Relaxed structures from a DFT study of these cases:
- LaYbO3 (Pnma)
- perovskite LaYbO3; stress-free
- ilmenite-type LaYbO3; stress-free
- 4H hexagonal LaYbO3; stress-free

They can include metastable forms, forms that only their symmetry keeps from distorting, and reference structures, such as a clean host or a free molecule. Many lattices were held, and may come from another functional. Learned potentials proposed many of the starting structures, and made any amorphous part.

A crystal, started in the perovskite structure (LaYbO3), relaxed in PBEsol with the lattice free:
{"group": "Pnma", "cell": {"a": 5.965, "b": 8.318, "c": 5.778}, "sites": [["La", "4c", 0.0497, 0.75, 0.9844], ["O", "4c", 0.0518, 0.25, 0.6221], ["O", "8d", 0.1972, 0.0654, 0.1957], ["Yb", "4b", 0, 0, 0.5]]}

A crystal, started in the perovskite structure (LaYbO3), relaxed in r2SCAN+rVV10 with the lattice free:
{"group": "Pnma", "cell": {"a": 5.983, "b": 8.336, "c": 5.8}, "sites": [["La", "4c", 0.0488, 0.75, 0.986], ["O", "4c", 0.0494, 0.25, 0.6191], ["O", "8d", 0.1963, 0.0631, 0.1947], ["Yb", "4b", 0, 0, 0.5]]}

A crystal, started in the perovskite structure (LaYbO3), relaxed in LDA with the lattice free:
{"group": "Pnma", "cell": {"a": 5.921, "b": 8.236, "c": 5.737}, "sites": [["La", "4c", 0.0508, 0.75, 0.9845], ["O", "4c", 0.051, 0.25, 0.6216], ["O", "8d", 0.1975, 0.065, 0.196], ["Yb", "4b", 0, 0, 0.5]]}

A crystal, started in the ilmenite structure (LaYbO3), relaxed in PBEsol with the lattice free:
{"group": "R-3", "cell": {"a": 5.859, "c": 15.28}, "sites": [["La", "6c", 0, 0, 0.1322], ["O", "18f", 0.0267, 0.7246, 0.2536], ["Yb", "6c", 0, 0, 0.3519]]}

A crystal, started in the ilmenite structure (LaYbO3), loosely relaxed in r2SCAN+rVV10 with the lattice free:
{"group": "R-3", "cell": {"a": 5.875, "c": 15.349}, "sites": [["La", "6c", 0, 0, 0.1315], ["O", "18f", 0.0279, 0.7245, 0.2539], ["Yb", "6c", 0, 0, 0.3518]]}

A crystal, started in the ilmenite structure (LaYbO3), loosely relaxed in LDA with the lattice free:
{"group": "R-3", "cell": {"a": 5.819, "c": 15.092}, "sites": [["La", "6c", 0, 0, 0.1316], ["O", "18f", 0.0281, 0.7266, 0.2534], ["Yb", "6c", 0, 0, 0.3523]]}

A crystal, started in the hexagonal perovskite structure (LaYbO3), relaxed in PBEsol with the lattice free:
{"group": "P31c", "cell": {"a": 5.866, "c": 10.42}, "sites": [["La", "2a", 0, 0, 0.4077], ["La", "2b", "1/3", "2/3", 0.7067], ["O", "6c", 0.0167, 0.3762, 0.5173], ["O", "6c", 0.0636, 0.7003, 0.2647], ["Yb", "2b", "1/3", "2/3", 0.107], ["Yb", "2b", "1/3", "2/3", 0.3979]]}

A crystal, started in the hexagonal perovskite structure (LaYbO3), loosely relaxed in r2SCAN+rVV10 with the lattice free:
{"group": "P31c", "cell": {"a": 5.89, "c": 10.421}, "sites": [["La", "2a", 0, 0, 0.4097], ["La", "2b", "1/3", "2/3", 0.7089], ["O", "6c", 0.0152, 0.3786, 0.5163], ["O", "6c", 0.0652, 0.7024, 0.2643], ["Yb", "2b", "1/3", "2/3", 0.1071], ["Yb", "2b", "1/3", "2/3", 0.3977]]}

A crystal, started in the hexagonal perovskite structure (LaYbO3), loosely relaxed in LDA with the lattice free:
{"group": "P31c", "cell": {"a": 5.824, "c": 10.309}, "sites": [["La", "2a", 0, 0, 0.4084], ["La", "2b", "1/3", "2/3", 0.7071], ["O", "6c", 0.0171, 0.3772, 0.5175], ["O", "6c", 0.0651, 0.7024, 0.2641], ["Yb", "2b", "1/3", "2/3", 0.1072], ["Yb", "2b", "1/3", "2/3", 0.3978]]}
